Relaxed structures: P4/mmm NbRu(101) on Im-3m W(110)

1 cell of NbRu(101) on 2 of W(110), with [010] along [001]; the film is strained by +4.0% and −2.0% in the plane and −1.1% along its normal. The learned potential PET-MAD placed the film on the substrate, for up to three pairs of terminations. DFT then relaxed up to 6 Å on each side of the interface, with the rest of the substrate held and the rest of the film rigid, and the same atoms of each slab alone.

The interface (6 Nb, 6 Ru and 12 W atoms), relaxed in r2SCAN+rVV10:
24
Lattice="1.8238 2.5792 0 -3.6475 2.5792 0 0 0 38.4" pbc="T T F"
W -1.823 1.292 6.936
W 0.913 1.292 6.936
W 0.001 0.001 9.087
W -0.911 2.58 9.087
W -1.824 1.29 11.315
W 0.912 1.29 11.315
W -0.003 0.002 13.538
W -0.914 2.581 13.557
W -1.829 1.293 15.774
W 0.907 1.293 15.789
W -0.01 0.008 18.004
W -0.92 2.585 18.001
Ru -1.84 1.302 20.211
Nb 0.905 1.296 20.268
Ru -3.601 2.548 22.361
Nb -0.839 2.528 22.626
Nb -2.222 3.509 24.608
Ru -1.288 0.913 24.926
Ru -3.068 2.173 26.994
Nb -0.332 2.173 26.994
Nb -2.125 3.448 29.227
Ru -1.208 0.862 29.272
Ru -3.025 2.145 31.28
Nb -0.3 2.166 31.494

The strained slab of P4/mmm NbRu(101) alone (6 Nb and 6 Ru atoms), relaxed in r2SCAN+rVV10:
12
Lattice="1.8238 2.5792 0 -3.6475 2.5792 0 0 0 25.6" pbc="T T F"
Nb 0.907 1.302 7.118
Ru -1.811 1.291 7.398
Ru -0.019 0.023 9.372
Nb -0.933 2.604 9.424
Ru -1.803 1.285 11.515
Nb -2.713 3.862 11.775
Ru -3.163 2.247 13.906
Nb -0.428 2.247 13.906
Nb -2.221 3.522 16.139
Ru -1.304 0.936 16.184
Ru -3.121 2.219 18.192
Nb -0.396 2.24 18.405
